Relaxed structures from a DFT study of the aqueous cleavage of the Si-C bond of Si(CH3)3-CH3 (a cluster model of a low-k organosilicate) by OH⁻; 3 further explicit waters

They can include metastable forms and fragments. Learned potentials proposed many of the starting structures.

The reactants' complex (4 C, 19 H, 4 O and 1 Si atoms, charge -1, singlet), relaxed in B3LYP-D4 in a continuum of water:
28
pbc="F F F"
C -1.123 -1.562 0.496
Si 0.573 -0.927 0.991
C 1.659 -0.774 -0.532
C 1.361 -2.134 2.196
C 0.401 0.751 1.816
O 1.194 2.886 -1.255
O -2.714 1.855 -0.101
O -0.995 -0.54 -3.181
O -1.046 1.845 -2.115
H -1.616 -0.87 -0.206
H -1.779 -1.672 1.376
H -1.049 -2.547 0.004
H 2.667 -0.414 -0.261
H 1.772 -1.748 -1.036
H 1.23 -0.065 -1.257
H 0.742 -2.251 3.102
H 1.481 -3.13 1.737
H 2.359 -1.785 2.511
H -0.083 1.476 1.141
H -0.212 0.682 2.73
H 1.387 1.156 2.098
H 1.322 2.514 -0.371
H -2.332 1.245 0.547
H -2.059 1.845 -0.881
H -1.034 -1.153 -2.434
H -1.015 0.387 -2.759
H -1.413 2.455 -2.772
H 0.322 2.476 -1.584

The products' complex (4 C, 19 H, 4 O and 1 Si atoms, charge -1, singlet), relaxed in B3LYP-D4 in a continuum of water:
28
pbc="F F F"
C -1.498 -1.722 1.947
Si -0.561 -0.388 1.005
C 1.068 -0.08 1.896
C -1.576 1.196 1.073
C 1.792 2.496 -1.25
O -0.304 -0.85 -0.537
O -1.2 0.62 -2.502
O -1.22 -3.185 -1.288
O 2.143 -1.191 -1.395
H -2.478 -1.924 1.483
H -1.677 -1.421 2.994
H -0.932 -2.669 1.963
H 1.691 -0.99 1.91
H 0.896 0.227 2.942
H 1.648 0.717 1.402
H -1.057 2.023 0.56
H -1.758 1.507 2.116
H -2.557 1.061 0.585
H 2.56 1.93 -0.703
H 2.118 3.54 -1.368
H 1.641 2.043 -2.241
H 0.849 2.464 -0.688
H -0.654 1.418 -2.497
H -0.852 0.071 -1.725
H -0.867 -2.282 -0.998
H -0.957 -3.266 -2.216
H 2.537 -0.308 -1.424
H 1.206 -1.039 -1.043
